Relaxed crystal structures

NdHfAl2 (P-3m1), relaxed in r2SCAN:
{"group": "P-3m1", "cell": {"a": 5.451, "c": 13.602}, "sites": [["Nd", "2c", 0, 0, 0.1633], ["Nd", "2d", "1/3", "2/3", 0.0833], ["Hf", "2c", 0, 0, 0.4013], ["Hf", "2d", "1/3", "2/3", 0.5008], ["Al", "2d", "1/3", "2/3", 0.8581], ["Al", "6i", 0.4985, 0.5015, 0.3096]]}

NdHfAl2 (R-3m), relaxed in r2SCAN:
{"group": "R-3m", "cell": {"a": 5.366, "c": 85.602}, "sites": [["Al", "9e", 0.5, 0, 0], ["Hf", "6c", 0, 0, 0.0162], ["Hf", "6c", 0, 0, 0.047], ["Hf", "6c", 0, 0, 0.3021], ["Hf", "6c", 0, 0, 0.3645], ["Al", "18h", 0.5006, 0.4994, 0.0619], ["Nd", "6c", 0, 0, 0.0837], ["Al", "6c", 0, 0, 0.423], ["Nd", "6c", 0, 0, 0.2311], ["Al", "6c", 0, 0, 0.1183], ["Nd", "6c", 0, 0, 0.461], ["Al", "6c", 0, 0, 0.1924], ["Nd", "6c", 0, 0, 0.1547], ["Al", "3b", 0, 0, 0.5]]}

NdHfAl2 (P21/m), relaxed in r2SCAN:
{"group": "P2_1/m", "cell": {"a": 9.401, "b": 5.498, "c": 27.031, "beta": 86.22}, "sites": [["Al", "2a", 0, 0, 0], ["Al", "2e", 0.9835, 0.25, 0.0904], ["Nd", "2e", 0.1621, 0.75, 0.0935], ["Nd", "2e", 0.8175, 0.75, 0.0987], ["Nd", "2e", 0.3051, 0.25, 0.0434], ["Nd", "2e", 0.673, 0.25, 0.0523], ["Al", "2e", 0.4909, 0.75, 0.0516], ["Al", "4f", 0.4481, 0.0043, 0.1349], ["Al", "2e", 0.4712, 0.25, 0.222], ["Nd", "2e", 0.3042, 0.75, 0.235], ["Nd", "2e", 0.6375, 0.75, 0.2087], ["Nd", "2e", 0.1474, 0.25, 0.1882], ["Nd", "2e", 0.8045, 0.25, 0.2238], ["Al", "2e", 0.9752, 0.75, 0.2111], ["Al", "2e", 0.2847, 0.25, 0.3063], ["Al", "2e", 0.788, 0.75, 0.3083], ["Al", "4f", 0.0363, 0.0021, 0.303], ["Al", "4f", 0.5381, -0.0003, 0.3095], ["Hf", "2e", 0.2762, 0.75, 0.3523], ["Hf", "2e", 0.7818, 0.25, 0.3503], ["Hf", "2e", 0.6015, 0.75, 0.4039], ["Hf", "2e", 0.9363, 0.75, 0.4006], ["Hf", "2e", 0.1002, 0.25, 0.4017], ["Hf", "2e", 0.4361, 0.25, 0.4018], ["Hf", "2e", 0.2592, 0.75, 0.449], ["Hf", "2e", 0.7601, 0.25, 0.4488], ["Al", "2c", 0, 0, 0.5], ["Al", "2d", 0.5, 0, 0.5], ["Al", "2e", 0.2492, 0.25, 0.4998]]}

NdHfAl2 (P-3m1), relaxed in r2SCAN:
{"group": "P-3m1", "cell": {"a": 5.326, "c": 65.179}, "sites": [["Al", "1a", 0, 0, 0], ["Hf", "2d", "1/3", "2/3", 0.0077], ["Al", "6i", 0.831, 0.169, 0.0338], ["Hf", "2d", "1/3", "2/3", 0.0539], ["Hf", "2c", 0, 0, 0.0741], ["Hf", "2d", "2/3", "1/3", 0.0746], ["Hf", "2d", "1/3", "2/3", 0.0942], ["Al", "6i", 0.8334, 0.1666, 0.1156], ["Hf", "2d", "1/3", "2/3", 0.137], ["Hf", "2c", 0, 0, 0.1568], ["Hf", "2d", "2/3", "1/3", 0.1568], ["Hf", "2d", "1/3", "2/3", 0.1776], ["Al", "6i", 0.8339, 0.1661, 0.1973], ["Nd", "2d", "1/3", "2/3", 0.2262], ["Al", "2d", "2/3", "1/3", 0.2338], ["Nd", "2c", 0, 0, 0.2511], ["Al", "2d", "1/3", "2/3", 0.2719], ["Nd", "2d", "2/3", "1/3", 0.2839], ["Al", "2c", 0, 0, 0.302], ["Nd", "2d", "1/3", "2/3", 0.3199], ["Al", "2d", "2/3", "1/3", 0.3346], ["Nd", "2c", 0, 0, 0.352], ["Al", "2d", "1/3", "2/3", 0.3687], ["Nd", "2d", "2/3", "1/3", 0.3845], ["Al", "2c", 0, 0, 0.4013], ["Nd", "2d", "1/3", "2/3", 0.4178], ["Al", "2d", "2/3", "1/3", 0.434], ["Nd", "2c", 0, 0, 0.4507], ["Al", "2d", "1/3", "2/3", 0.4671], ["Nd", "2d", "2/3", "1/3", 0.4835], ["Al", "1b", 0, 0, 0.5]]}

NdHfAl2 (Pbcm), relaxed in r2SCAN:
{"group": "Pbcm", "cell": {"a": 38.904, "b": 11.067, "c": 4.306}, "sites": [["Hf", "4d", 0.0206, 0.4146, 0.25], ["Al", "4d", 0.0208, 0.6802, 0.25], ["Hf", "4d", 0.0625, 0.9127, 0.25], ["Al", "4d", 0.0622, 0.1803, 0.25], ["Hf", "4d", 0.1039, 0.4146, 0.25], ["Al", "4d", 0.1037, 0.6805, 0.25], ["Hf", "4d", 0.1437, 0.9218, 0.25], ["Al", "4d", 0.1442, 0.182, 0.25], ["Hf", "4d", 0.1843, 0.4138, 0.25], ["Al", "4d", 0.1832, 0.6796, 0.25], ["Nd", "4d", 0.2393, 0.8983, 0.25], ["Al", "4d", 0.2256, 0.181, 0.25], ["Nd", "4d", 0.288, 0.3873, 0.25], ["Al", "4d", 0.297, 0.6797, 0.25], ["Nd", "4d", 0.3544, 0.893, 0.25], ["Al", "4d", 0.347, 0.1819, 0.25], ["Nd", "4d", 0.4087, 0.3883, 0.25], ["Al", "4d", 0.4135, 0.6806, 0.25], ["Nd", "4d", 0.472, 0.8906, 0.25], ["Al", "4d", 0.4678, 0.1815, 0.25]]}

NdHfAl2 (P-3m1), relaxed in r2SCAN:
{"group": "P-3m1", "cell": {"a": 5.441, "c": 68}, "sites": [["Hf", "2d", "1/3", "2/3", -0.0006], ["Hf", "2c", 0, 0, 0.0198], ["Al", "6i", 0.4987, 0.5013, 0.0382], ["Nd", "2c", 0, 0, 0.0665], ["Al", "2d", "2/3", "1/3", 0.0746], ["Nd", "2d", "1/3", "2/3", 0.0824], ["Al", "6i", 0.8345, 0.1655, 0.1107], ["Hf", "2d", "1/3", "2/3", 0.1291], ["Hf", "2c", 0, 0, 0.1489], ["Hf", "2d", "2/3", "1/3", 0.1489], ["Hf", "2d", "1/3", "2/3", 0.1687], ["Al", "6i", 0.8345, 0.1655, 0.1871], ["Nd", "2d", "1/3", "2/3", 0.2154], ["Al", "2d", "2/3", "1/3", 0.2233], ["Nd", "2c", 0, 0, 0.2313], ["Al", "6i", 0.4987, 0.5013, 0.2596], ["Hf", "2c", 0, 0, 0.2779], ["Hf", "2d", "1/3", "2/3", 0.298], ["Hf", "2d", "2/3", "1/3", 0.2975], ["Hf", "2c", 0, 0, 0.3175], ["Al", "6i", 0.4986, 0.5014, 0.336], ["Nd", "2c", 0, 0, 0.3654], ["Al", "2d", "2/3", "1/3", 0.369], ["Nd", "2d", "1/3", "2/3", 0.3832], ["Al", "2c", 0, 0, 0.4131], ["Nd", "2d", "2/3", "1/3", 0.4141], ["Nd", "2d", "1/3", "2/3", 0.4385], ["Nd", "2c", 0, 0, 0.4624], ["Al", "2d", "2/3", "1/3", 0.4636], ["Nd", "2d", "1/3", "2/3", 0.4889]]}

NdHfAl2 (Cmcm), relaxed in r2SCAN:
{"group": "Cmcm", "cell": {"a": 3.739, "b": 21.109, "c": 4.692}, "sites": [["Nd", "4c", 0, 0.0967, 0.25], ["Hf", "4c", 0, 0.7384, 0.25], ["Al", "4c", 0, 0.469, 0.25], ["Al", "4c", 0, 0.344, 0.25]]}

NdHfAl2 (R-3m), relaxed in r2SCAN:
{"group": "R-3m", "cell": {"a": 5.448, "c": 203.863}, "sites": [["Hf", "6c", 0, 0, 0.3333], ["Hf", "6c", 0, 0, 0.0063], ["Hf", "6c", 0, 0, 0.0199], ["Hf", "6c", 0, 0, 0.0326], ["Hf", "6c", 0, 0, 0.0462], ["Hf", "6c", 0, 0, 0.059], ["Hf", "6c", 0, 0, 0.3596], ["Hf", "6c", 0, 0, 0.3071], ["Hf", "6c", 0, 0, 0.3858], ["Hf", "6c", 0, 0, 0.2811], ["Al", "18h", 0.5, 0.5, 0.0131], ["Al", "18h", 0.5, 0.5, 0.0393], ["Al", "18h", 0.5015, 0.4985, 0.0651], ["Nd", "6c", 0, 0, 0.0745], ["Al", "6c", 0, 0, 0.4104], ["Nd", "6c", 0, 0, 0.2532], ["Al", "18h", 0.1668, 0.8332, 0.0889], ["Nd", "6c", 0, 0, 0.2358], ["Al", "6c", 0, 0, 0.1005], ["Nd", "6c", 0, 0, 0.4369], ["Al", "18h", 0.8339, 0.1661, 0.1123], ["Nd", "6c", 0, 0, 0.4547], ["Al", "6c", 0, 0, 0.2101], ["Nd", "6c", 0, 0, 0.1276], ["Al", "6c", 0, 0, 0.4711], ["Nd", "6c", 0, 0, 0.1952], ["Nd", "6c", 0, 0, 0.1461], ["Nd", "6c", 0, 0, 0.4875], ["Al", "6c", 0, 0, 0.1788], ["Nd", "6c", 0, 0, 0.1629]]}

NdHfAl2 (R3m), relaxed in r2SCAN:
{"group": "R3m", "cell": {"a": 5.531, "c": 48.554}, "sites": [["Al", "9b", 0.4975, 0.5025, 0], ["Hf", "3a", 0, 0, 0.0282], ["Hf", "3a", "1/3", "2/3", 0.0576], ["Nd", "3a", "2/3", "1/3", 0.0563], ["Hf", "3a", 0, 0, 0.0857], ["Al", "9b", 0.4983, 0.5017, 0.114], ["Hf", "3a", 0, 0, 0.1443], ["Nd", "3a", "1/3", "2/3", 0.175], ["Nd", "3a", "2/3", "1/3", 0.1743], ["Hf", "3a", 0, 0, 0.206], ["Al", "9b", 0.5014, 0.4986, 0.2346], ["Nd", "3a", 0, 0, 0.2719], ["Al", "3a", "1/3", "2/3", 0.2838], ["Nd", "3a", "2/3", "1/3", 0.2959]]}

NdHfAl2 (P63/mmc), relaxed in r2SCAN:
{"group": "P6_3/mmc", "cell": {"a": 5.454, "c": 27.164}, "sites": [["Nd", "4e", 0, 0, 0.0817], ["Nd", "4f", "1/3", "2/3", 0.0417], ["Hf", "2c", "1/3", "2/3", 0.25], ["Hf", "2d", "1/3", "2/3", 0.75], ["Hf", "4e", 0, 0, 0.2009], ["Al", "4f", "1/3", "2/3", 0.571], ["Al", "12k", 0.4987, 0.9974, 0.1548]]}
